Relaxed structures from a DFT study of interstitial O near the interface of SiO2 on Si3N4

They can include metastable forms and reference structures, such as a clean host or a free molecule. Learned potentials proposed many of the starting structures, and made any amorphous part.

A periodic cell (H11N81O76Si97), relaxed in r2SCAN:
265
Lattice="11.3 0 0 0 11.3 0 0.0291 0.0511 25.4063" pbc="T T T"
O 6.293 10.156 0.141
Si 6.865 8.636 0.242
N 1.781 6.474 0.334
Si 3.202 9.752 0.312
O 10.494 10.594 0.311
O 8.922 5.959 0.409
N 10.708 7.866 0.409
Si 9.611 2.247 0.677
O 4.945 5.96 0.841
N 4.177 8.389 0.813
O 11.083 2.919 0.887
N 1.661 9.276 0.87
Si 1.153 1.995 1.055
Si 6.068 4.831 1.138
N 3.765 11.164 1.096
N 8.301 3.108 1.298
Si 3.452 3.828 1.338
Si 5.5 10.928 1.284
Si 9.99 6.638 1.414
N 6.251 1.061 1.616
O 2.54 2.535 1.696
N 9.243 0.866 1.828
N 5.056 3.531 1.765
N 6.625 7.979 1.829
Si 10.6 11.125 1.879
N 11.179 5.509 1.986
Si 1.503 6.136 1.954
Si 7.763 1.608 2.079
N 0.66 0.876 2.218
N 2.684 4.965 2.335
Si 5.024 8.428 2.372
N 7.086 5.296 2.462
Si 1.29 9.195 2.568
Si 5.505 2.166 2.739
Si 8.023 3.904 2.806
N 10.966 9.768 2.846
N 5.201 10.066 2.802
N 9.145 7.128 2.91
Si 3.749 11.024 2.889
Si 7.39 6.944 2.961
H 10.254 9.052 2.954
N 1.46 7.544 3.067
N 7.064 2.557 3.418
Si 10.966 4.618 3.446
H 3.625 6.885 3.461
N 2.373 10.182 3.504
N 4.297 1.266 3.64
N 0.861 3.427 3.741
N 9.48 3.85 3.736
N 4.4 7.491 3.684
Si 0.693 1.695 3.828
Si 2.365 4.245 3.852
H 9.706 1.858 4.089
N 10.45 1.278 4.443
Si 9.654 6.721 4.541
N 11.157 5.994 4.635
N 6.824 7.394 4.59
N 2.414 5.674 4.731
Si 1.336 6.922 4.718
N 1.944 1.14 4.902
N 3.419 3.523 4.991
Si 3.51 1.86 5.105
N 8.434 5.554 5.119
Si 1.884 10.711 5.09
H 7.417 2.454 5.205
Si 5.238 7.211 5.157
Si 9.027 4.019 5.457
N 0.319 10.397 5.662
Si 10.274 0.3 5.772
Si 7.784 6.846 5.929
N 9.269 7.772 5.858
N 8.071 2.7 5.959
Si 3.306 4.988 5.957
N 4.867 5.663 6.015
N 1.841 7.701 6.208
N 3.071 10.137 6.223
N 8.914 10.671 6.265
H 10.855 4.994 6.371
H 5.559 10.671 6.383
N 5.058 8.273 6.555
N 4.178 1.525 6.671
N 10.174 4.297 6.654
Si 3.346 8.519 6.792
Si 9.293 9.078 6.899
Si 4.29 11.12 6.946
N 10.736 0.847 7.301
N 2.273 5.166 7.366
Si 5.792 5.265 7.428
N 7.001 6.55 7.403
Si 0.358 10.633 7.368
Si 7.472 2.482 7.547
N 6.066 3.537 7.637
Si 1.819 6.788 7.736
N 7.692 9.156 7.746
Si 7.98 10.892 7.739
N 6.798 0.862 7.904
Si 6.324 8.133 7.853
N 10.76 9.283 7.95
N 1.635 0.201 8.134
Si 4.678 2.542 8.068
Si 10.252 3.789 8.245
N 0.586 3.151 8.268
N 3.159 7.682 8.318
Si 0.533 1.487 8.399
N 8.927 2.708 8.509
Si 1.958 4.056 8.623
N 4.225 10.83 8.675
N 4.896 5.533 8.844
N 3.266 3.077 8.856
N 0.578 6.943 8.941
Si 5.667 0.361 9.221
N 8.88 11.164 9.178
Si 0.241 8.601 9.298
Si 4.292 7.009 9.434
Si 2.605 10.958 9.418
N 5.61 8.142 9.46
Si 9.408 1.458 9.593
N 10.221 4.846 9.596
H 5.265 4.973 9.605
N 5.104 1.851 9.688
N 1.702 9.54 9.858
N 11.095 1.258 9.964
H 9.37 4.823 10.138
N 1.711 4.82 10.162
Si 0.247 5.73 10.207
N 6.468 10.639 10.286
Si 3.578 2.293 10.392
N 2.427 0.987 10.654
Si 8.055 11.165 10.666
Si 5.859 9.136 10.836
N 10.912 8.685 10.89
N 8.44 1.564 10.991
N 3.863 6.496 11.028
H 8.802 7.05 11.041
Si 2.933 5.021 11.343
Si 0.668 0.848 11.36
Si 1.188 9.205 11.459
N 3.721 3.491 11.662
N 11.17 6.246 11.842
Si 9.981 7.542 11.767
O 7.03 8.722 11.922
N 4.457 9.19 11.903
N 8.713 10.721 12.21
Si 3.771 7.643 12.309
N 0.98 10.669 12.272
N 2.042 8.001 12.39
Si 9.105 1.128 12.486
N 10.792 1.56 12.583
O 2.237 5.401 12.778
O 5.691 4.771 12.865
Si 1.16 6.606 12.934
Si 7.439 9.921 12.988
N 6.103 11.058 13.021
Si 4.636 3.544 13.16
N 9.633 8.175 13.319
Si 4.613 10.263 13.306
O 5.532 2.261 13.487
H 10.197 8.999 13.503
O 3.279 11.173 13.527
O 8.114 1.574 13.715
N 4.678 7.056 13.735
Si 1.723 10.746 13.801
Si 6.556 1.131 13.944
Si 6.042 5.975 13.89
O 7.492 6.76 13.902
O 1.359 2.934 13.977
Si 0.161 1.864 14.097
O 3.724 3.712 14.523
O 0.853 6.89 14.514
Si 8.437 7.962 14.522
O 0.869 0.505 14.645
N 7.574 9.45 14.642
O 1.607 9.412 14.669
N 4.847 9.553 14.885
O 10.394 2.335 15.197
Si 2.342 3.25 15.239
Si 4.542 7.918 15.231
O 6.194 5.16 15.299
O 6.388 0.54 15.462
Si 1.572 8.015 15.459
Si 6.285 10.195 15.623
O 3.085 7.596 15.839
O 9.15 7.811 15.958
O 1.609 4.441 16.098
O 2.44 1.886 16.169
O 5.686 7.418 16.296
O 10.518 5.783 16.71
Si 6.371 5.98 16.682
Si 10.372 2.102 16.798
O 0.846 8.249 16.874
Si 0.394 4.76 17.139
O 0.102 0.943 17.226
O 8.853 1.789 17.174
Si 9.347 6.792 17.193
O 6.15 9.966 17.233
Si 1.714 0.902 17.308
O 7.878 6.082 17.273
O 10.931 3.408 17.538
O 2.003 10.581 17.463
O 5.517 5.188 17.761
Si 1.228 9.273 18.09
O 4.71 2.837 18.323
O 1.169 5.406 18.448
O 6.937 0.708 18.601
Si 8.027 1.86 18.551
O 9.69 7.534 18.604
Si 5.882 10.814 18.597
O 2.283 1.605 18.655
O 7.286 3.296 18.656
Si 5.808 3.954 18.745
O 11.096 9.735 18.703
O 4.439 0.231 18.76
Si 3.836 1.702 19.08
O 2.063 8.427 19.225
O 11.252 5.301 19.308
Si 9.998 8.855 19.512
O 9.07 1.54 19.736
O 8.574 9.568 19.771
O 6.059 9.884 19.921
O 5.688 4.629 20.199
O 3.831 6.609 20.199
Si 2.513 7.516 20.51
O 3.856 2.213 20.61
O 1.69 3.87 20.757
Si 0.619 5.083 20.799
Si 7.386 9.836 20.855
O 10.635 8.756 21.021
Si 4.793 5.636 21.087
O 1.364 6.5 21.098
Si 8.973 1.002 21.259
Si 3.034 3.295 21.474
O 7.679 11.32 21.496
O 10.25 0.075 21.603
O 10.584 4.673 21.642
O 2.932 8.522 21.725
O 3.889 4.592 21.949
O 5.76 6.531 21.999
O 7.271 8.688 22.002
O 8.933 2.4 22.089
Si 10.849 9.964 22.117
O 1.121 10.285 22.363
Si 9.975 3.521 22.64
O 2.6 2.45 22.76
Si 6.799 7.387 22.882
Si 2.202 9.241 22.964
O 11.232 2.636 23.111
O 8.058 6.43 23.291
O 10.132 9.457 23.474
Si 1.395 2.906 23.702
O 1.441 4.594 23.756
O 1.291 8.165 23.781
O 9.236 4.232 23.891
O 3.671 6.541 24.01
O 3.22 9.868 24.069
N 6.103 7.784 24.402
Si 8.257 5.358 24.508
Si 2.533 5.496 24.579
H 9.48 1.765 24.736
O 1.563 1.844 24.916
O 6.837 4.781 25.071
Si 4.685 7.179 25.144
Si 9.954 9.275 25.066
O 3.351 4.232 25.191
O 8.432 8.902 25.327
Si 1.069 7.997 25.369

A periodic cell (H11N81O76Si97, charge +1, net moment 1 μB), relaxed in r2SCAN:
265
Lattice="11.3 0 0 0 11.3 0 0.0291 0.0511 25.4063" pbc="T T T"
O 6.312 10.108 0.135
Si 6.885 8.59 0.229
N 1.804 6.424 0.316
Si 3.224 9.697 0.299
O 10.513 10.552 0.307
O 9.001 5.856 0.414
N 10.727 7.834 0.426
Si 9.657 2.21 0.665
O 4.993 5.906 0.804
N 4.199 8.331 0.807
O 11.1 2.916 0.93
N 1.684 9.233 0.866
Si 1.166 1.977 1.072
Si 6.115 4.777 1.081
N 3.781 11.113 1.089
N 8.316 3.05 1.249
Si 3.489 3.79 1.33
Si 5.512 10.877 1.272
Si 10.033 6.591 1.411
N 6.264 1.008 1.603
O 2.559 2.511 1.704
N 5.098 3.485 1.738
N 9.277 0.832 1.839
N 6.653 7.94 1.832
Si 1.557 6.109 1.944
Si 10.635 11.082 1.863
Si 7.778 1.553 2.039
N 11.231 5.495 2
N 0.666 0.859 2.238
N 2.738 4.94 2.332
N 7.118 5.245 2.431
Si 5.045 8.382 2.362
Si 1.321 9.168 2.563
Si 5.531 2.124 2.723
Si 8.048 3.849 2.743
N 5.217 10.02 2.798
Si 7.417 6.886 2.932
N 9.167 7.061 2.931
H 10.284 9.012 2.912
N 10.992 9.737 2.852
Si 3.769 10.989 2.885
N 1.506 7.521 3.055
N 7.104 2.51 3.386
Si 10.996 4.62 3.446
H 3.702 6.803 3.461
N 2.389 10.163 3.51
N 4.32 1.237 3.64
N 9.482 3.879 3.701
N 4.45 7.444 3.688
H 9.691 1.512 3.832
Si 0.702 1.695 3.835
N 0.881 3.427 3.754
Si 2.398 4.231 3.846
N 10.449 1.33 4.47
Si 9.707 6.742 4.565
N 6.881 7.231 4.605
N 2.448 5.662 4.723
N 11.195 5.996 4.653
Si 1.384 6.919 4.705
N 1.954 1.138 4.903
N 3.442 3.511 4.994
Si 3.528 1.847 5.103
Si 1.893 10.707 5.089
H 7.398 2.387 5.184
Si 5.265 7.155 5.17
N 8.556 5.52 5.292
Si 9.046 3.89 5.392
N 0.327 10.402 5.667
Si 10.278 0.304 5.767
N 8.037 2.658 5.944
N 9.283 7.791 5.872
Si 3.316 4.974 5.963
N 4.877 5.645 6.045
Si 7.827 6.842 6
N 1.873 7.713 6.185
N 3.084 10.151 6.231
H 10.927 4.895 6.259
N 8.91 10.69 6.268
H 5.556 10.667 6.44
N 5.094 8.264 6.532
N 10.215 4.241 6.584
N 4.18 1.536 6.683
Si 3.375 8.53 6.772
Si 9.307 9.11 6.915
Si 4.283 11.137 6.978
N 10.74 0.877 7.28
N 2.27 5.189 7.358
N 7.009 6.557 7.446
Si 0.37 10.663 7.368
Si 7.444 2.487 7.546
Si 5.791 5.271 7.469
N 6.056 3.549 7.653
Si 1.831 6.822 7.724
N 7.705 9.171 7.758
Si 7.976 10.913 7.754
N 6.787 0.88 7.921
Si 6.334 8.151 7.875
N 10.764 9.321 7.952
N 1.633 0.246 8.139
Si 4.656 2.559 8.085
N 0.553 3.203 8.229
Si 10.223 3.828 8.243
N 3.179 7.707 8.303
Si 0.519 1.522 8.386
N 8.911 2.748 8.482
Si 1.946 4.097 8.622
N 4.209 10.863 8.705
N 3.239 3.102 8.865
N 4.892 5.554 8.875
N 0.588 6.991 8.923
Si 5.651 0.394 9.248
N 8.882 11.204 9.184
Si 0.246 8.645 9.302
Si 2.588 11.004 9.44
N 10.185 4.93 9.535
Si 4.289 7.04 9.451
N 5.61 8.171 9.472
Si 9.391 1.508 9.587
H 5.253 5.001 9.646
N 5.082 1.887 9.708
N 11.081 1.34 9.948
N 1.692 9.582 9.865
H 9.325 4.939 10.066
N 1.674 4.848 10.151
Si 0.226 5.787 10.182
N 6.469 10.672 10.291
Si 3.555 2.334 10.421
N 2.398 1.039 10.664
Si 8.049 11.217 10.678
N 10.887 8.737 10.877
Si 5.854 9.172 10.855
N 8.417 1.627 10.969
N 3.831 6.533 11.034
H 8.768 7.112 10.997
Si 2.895 5.061 11.346
Si 0.629 0.927 11.368
Si 1.153 9.268 11.468
N 3.66 3.528 11.697
Si 9.94 7.595 11.743
N 11.127 6.295 11.803
O 7.035 8.789 11.933
N 4.45 9.216 11.912
N 8.694 10.814 12.236
Si 3.738 7.681 12.324
N 0.92 10.745 12.26
N 2.006 8.052 12.379
Si 9.054 1.236 12.493
N 10.761 1.675 12.575
O 2.179 5.454 12.757
O 5.617 4.796 12.924
Si 1.107 6.66 12.91
Si 7.419 9.998 13.002
N 6.064 11.121 13.025
Si 4.52 3.613 13.248
N 9.59 8.21 13.296
Si 4.593 10.293 13.321
H 10.172 9.017 13.502
O 3.252 11.192 13.504
O 5.359 2.3 13.625
O 7.999 1.705 13.66
N 4.622 7.094 13.762
Si 1.685 10.841 13.782
Si 5.989 6.014 13.931
O 7.435 6.804 13.904
Si 6.471 1.201 13.965
Si 0.088 1.997 14.115
O 1.127 3.228 14.177
O 0.777 6.935 14.482
Si 8.4 7.997 14.51
O 0.929 0.691 14.596
O 3.565 3.91 14.565
O 1.478 9.489 14.596
N 7.556 9.496 14.639
N 4.831 9.589 14.903
O 10.196 2.248 15.155
O 6.166 5.212 15.343
Si 4.471 7.963 15.261
Si 2.214 3.467 15.375
Si 1.468 8.097 15.403
O 6.371 0.572 15.473
Si 6.28 10.228 15.631
O 2.978 7.695 15.805
O 9.127 7.845 15.936
O 2.474 2.057 16.159
O 5.564 7.426 16.361
O 1.49 4.469 16.473
Si 6.323 6.018 16.738
Si 10.186 2.13 16.763
O 0.706 8.415 16.78
O 10.577 5.964 16.88
O 8.768 1.525 17.178
Si 9.311 6.896 17.227
O 6.214 9.96 17.233
O 1.901 10.796 17.155
Si 1.713 1.11 17.256
O 0.115 1.235 17.258
O 7.838 6.187 17.307
Si 0.181 4.757 17.442
O 10.41 3.552 17.453
O 5.532 5.159 17.819
Si 1.146 9.547 17.862
O 4.745 2.776 18.374
Si 7.994 1.766 18.567
O 7.336 3.246 18.568
O 9.669 7.626 18.634
Si 5.857 10.745 18.613
O 4.39 0.121 18.687
O 6.84 0.694 18.74
O 2.324 1.626 18.659
Si 5.861 3.888 18.749
O 11.075 9.874 18.665
O 2.366 8.993 18.846
O 0.577 5.017 18.983
Si 3.879 1.608 19.089
O 1.763 7.748 19.345
Si 10.029 8.946 19.504
O 9.043 1.482 19.758
O 8.598 9.636 19.8
O 6.05 9.804 19.925
O 5.805 4.49 20.241
O 3.871 6.371 20.372
Si 0.735 4.777 20.574
O 3.964 1.976 20.662
O 1.848 3.614 20.741
Si 2.505 7.173 20.704
Si 7.376 9.801 20.862
O 10.69 8.786 20.991
Si 4.904 5.422 21.193
O 1.354 6.147 21.216
Si 8.942 0.94 21.28
O 10.629 4.372 21.321
Si 3.155 3.069 21.526
O 10.249 0.058 21.637
O 7.651 11.266 21.552
O 2.878 8.352 21.752
O 4.036 4.338 22.04
O 7.269 8.617 21.976
O 8.904 2.326 22.125
O 5.86 6.354 22.079
Si 10.878 9.955 22.12
O 1.156 10.257 22.378
Si 10.02 3.435 22.523
O 2.649 2.285 22.823
Si 6.852 7.328 22.887
Si 2.2 9.173 22.961
O 11.262 2.561 23.063
O 8.16 6.463 23.327
O 10.155 9.415 23.468
Si 1.412 2.811 23.687
O 9.347 4.254 23.761
O 1.469 4.494 23.759
O 1.269 8.123 23.785
O 3.683 6.481 23.989
O 3.245 9.78 24.057
N 6.126 7.74 24.392
Si 8.352 5.317 24.466
Si 2.547 5.427 24.559
H 9.565 1.722 24.724
O 1.526 1.778 24.938
O 6.92 4.744 25.03
Si 4.705 7.127 25.115
Si 9.974 9.231 25.055
O 3.387 4.186 25.188
O 8.456 8.855 25.339
Si 1.084 7.95 25.37

A periodic cell (H11N81O76Si97, net moment 2 μB), relaxed in r2SCAN:
265
Lattice="11.3 0 0 0 11.3 0 0.0291 0.0511 25.4063" pbc="T T T"
O 8.44 8.851 0.007
O 6.314 10.136 0.153
N 1.812 6.491 0.32
Si 6.895 8.62 0.255
Si 3.238 9.731 0.318
O 10.527 10.609 0.344
O 8.995 5.906 0.416
N 10.735 7.887 0.423
Si 9.654 2.246 0.665
O 4.986 5.937 0.828
N 4.198 8.365 0.851
N 1.689 9.284 0.874
O 11.089 2.958 0.955
Si 1.164 2.028 1.059
Si 6.118 4.814 1.078
N 3.791 11.15 1.107
N 8.308 3.08 1.245
Si 3.489 3.839 1.31
Si 5.519 10.907 1.288
Si 10.039 6.638 1.398
N 6.269 1.041 1.61
O 2.563 2.556 1.689
N 5.095 3.519 1.727
N 9.282 0.876 1.865
Si 1.559 6.156 1.937
N 6.655 7.977 1.862
Si 10.644 11.129 1.889
Si 7.779 1.588 2.047
N 11.235 5.535 1.991
N 0.68 0.905 2.238
N 2.735 4.979 2.324
N 7.12 5.276 2.433
Si 5.051 8.42 2.388
Si 1.324 9.203 2.563
Si 5.527 2.163 2.716
Si 8.048 3.881 2.737
N 5.226 10.058 2.822
Si 7.424 6.913 2.937
N 9.174 7.088 2.935
H 10.289 9.058 2.927
N 11 9.78 2.873
Si 3.775 11.022 2.891
N 1.507 7.555 3.062
N 7.098 2.551 3.389
Si 11.002 4.644 3.427
H 3.705 6.836 3.468
N 2.395 10.194 3.511
N 4.321 1.271 3.637
N 9.489 3.897 3.688
N 4.451 7.475 3.708
H 9.705 1.528 3.835
Si 0.712 1.724 3.835
N 0.888 3.455 3.75
Si 2.405 4.258 3.832
N 10.461 1.353 4.479
N 11.202 6.008 4.649
Si 9.714 6.752 4.56
N 6.888 7.239 4.615
N 2.459 5.683 4.72
Si 1.388 6.936 4.7
N 1.957 1.159 4.912
N 3.448 3.529 4.981
Si 3.532 1.867 5.099
Si 1.898 10.726 5.087
H 7.399 2.404 5.179
Si 5.272 7.163 5.176
N 8.566 5.523 5.291
Si 9.057 3.892 5.38
N 0.333 10.412 5.661
Si 10.286 0.313 5.768
N 8.045 2.662 5.938
N 9.29 7.791 5.873
Si 3.324 4.982 5.954
N 4.887 5.648 6.042
Si 7.836 6.842 6.003
N 1.873 7.718 6.186
N 3.086 10.153 6.225
H 10.94 4.883 6.255
N 8.917 10.692 6.265
H 5.561 10.675 6.411
N 5.098 8.269 6.536
N 10.226 4.227 6.573
N 4.186 1.541 6.675
Si 3.377 8.531 6.77
Si 9.31 9.111 6.909
Si 4.291 11.139 6.961
N 10.743 0.868 7.29
N 2.276 5.175 7.347
N 7.016 6.553 7.446
Si 0.374 10.657 7.361
Si 7.453 2.478 7.54
Si 5.802 5.263 7.462
N 6.065 3.539 7.647
Si 1.838 6.808 7.71
N 7.707 9.168 7.751
Si 7.981 10.909 7.754
N 6.791 0.873 7.911
Si 6.336 8.146 7.874
N 10.77 9.312 7.936
N 1.637 0.231 8.137
Si 4.661 2.554 8.083
N 0.558 3.183 8.224
Si 10.23 3.807 8.23
N 3.185 7.689 8.292
Si 0.525 1.505 8.399
N 8.917 2.729 8.482
Si 1.95 4.081 8.611
N 4.217 10.851 8.685
N 3.237 3.081 8.86
N 4.899 5.534 8.864
N 0.59 6.968 8.898
Si 5.653 0.384 9.236
N 8.881 11.194 9.188
Si 0.26 8.624 9.272
Si 4.288 7.016 9.441
Si 2.596 10.977 9.43
N 10.189 4.912 9.516
N 5.605 8.154 9.462
Si 9.396 1.493 9.599
H 5.252 4.979 9.636
N 5.081 1.874 9.701
N 1.707 9.551 9.844
N 11.089 1.32 9.963
H 9.33 4.923 10.048
N 1.674 4.826 10.138
Si 0.232 5.765 10.163
N 6.465 10.66 10.277
Si 3.543 2.298 10.413
N 2.402 0.993 10.659
Si 8.043 11.201 10.682
N 10.896 8.716 10.836
Si 5.843 9.16 10.841
H 8.795 7.079 10.871
N 8.426 1.608 10.982
N 3.817 6.496 11.012
Si 2.887 5.018 11.347
Si 0.632 0.88 11.386
Si 1.159 9.228 11.446
N 3.612 3.465 11.701
Si 9.935 7.567 11.665
N 11.125 6.273 11.777
O 7.032 8.764 11.893
N 4.436 9.191 11.889
N 8.684 10.785 12.233
Si 3.727 7.65 12.294
N 0.933 10.687 12.261
N 1.998 8.013 12.362
Si 9.06 1.194 12.507
N 10.766 1.613 12.601
O 5.54 4.718 12.848
O 2.166 5.412 12.754
Si 1.097 6.625 12.907
Si 7.423 9.94 12.998
N 6.069 11.064 13.016
N 9.519 8.199 13.174
Si 4.49 3.518 13.25
Si 4.59 10.248 13.317
H 10.115 8.976 13.44
O 3.242 11.137 13.511
O 5.383 2.229 13.588
O 8.015 1.651 13.683
O 7.391 6.713 13.69
N 4.613 7.047 13.698
Si 5.956 5.941 13.823
Si 1.682 10.744 13.802
Si 6.485 1.134 13.967
Si 0.106 1.893 14.151
O 1.209 3.061 14.172
Si 8.347 7.869 14.374
O 0.765 6.894 14.472
O 0.88 0.548 14.621
O 3.584 3.741 14.61
O 1.515 9.405 14.647
N 7.534 9.386 14.624
N 4.822 9.527 14.884
O 10.268 2.211 15.225
O 6.155 5.143 15.223
Si 4.489 7.89 15.211
Si 2.234 3.281 15.432
Si 1.498 7.999 15.443
O 6.385 0.488 15.465
Si 6.269 10.144 15.643
O 9.142 7.51 15.682
O 3.019 7.569 15.767
O 2.41 1.856 16.243
O 5.615 7.359 16.271
O 1.521 4.369 16.439
Si 6.308 5.913 16.64
Si 10.267 2.004 16.833
O 10.509 5.796 16.911
O 0.822 8.205 16.867
Si 9.247 6.793 17.122
O 8.768 1.576 17.166
O 7.805 6.006 17.209
O 6.138 9.921 17.247
O 0.091 0.941 17.27
Si 1.697 0.854 17.382
Si 0.235 4.682 17.445
O 1.967 10.534 17.464
O 10.634 3.357 17.597
O 5.443 5.062 17.668
Si 1.222 9.2 18.112
O 9.359 7.88 18.258
O 4.697 2.74 18.376
Si 7.99 1.787 18.557
O 7.274 3.24 18.6
O 6.877 0.67 18.672
O 2.292 1.517 18.737
Si 5.793 3.89 18.714
Si 5.889 10.726 18.651
O 4.428 0.11 18.841
O 11.137 9.568 18.797
O 0.718 5.097 18.909
O 2.184 8.347 19.141
Si 3.852 1.596 19.157
O 9.063 1.514 19.725
Si 10.099 8.596 19.687
O 6.171 9.797 19.944
O 5.715 4.639 20.138
O 10.234 6.997 20.103
O 8.754 9.473 20.074
O 3.906 6.645 20.283
Si 0.747 5.034 20.522
Si 2.537 7.518 20.499
O 3.925 2.113 20.686
O 1.824 3.824 20.771
Si 7.469 9.826 20.936
O 1.423 6.439 21.012
Si 4.864 5.619 21.099
O 10.966 8.973 21.145
Si 8.977 1.041 21.272
O 10.686 4.554 21.33
O 7.696 0.052 21.53
Si 3.132 3.254 21.511
O 10.295 0.24 21.727
O 2.849 8.594 21.695
O 8.92 2.483 22.035
O 4.01 4.544 21.977
O 5.859 6.47 22.033
O 7.215 8.762 22.143
Si 10.941 10.141 22.209
Si 10.045 3.573 22.468
O 1.187 10.5 22.632
O 2.675 2.464 22.83
Si 6.833 7.398 22.909
O 11.259 2.671 23.038
Si 2.207 9.304 22.981
O 8.139 6.519 23.331
O 10.122 9.567 23.512
Si 1.4 2.925 23.667
O 9.361 4.329 23.753
O 1.443 4.61 23.764
O 1.299 8.197 23.777
O 3.696 6.555 24.004
O 3.309 9.802 24.091
N 6.134 7.756 24.444
Si 8.352 5.373 24.455
Si 2.549 5.506 24.549
H 9.578 1.757 24.723
O 1.51 1.878 24.917
O 6.925 4.785 25.033
Si 4.705 7.172 25.148
Si 9.973 9.302 25.073
O 3.377 4.25 25.174
Si 1.09 8.013 25.354
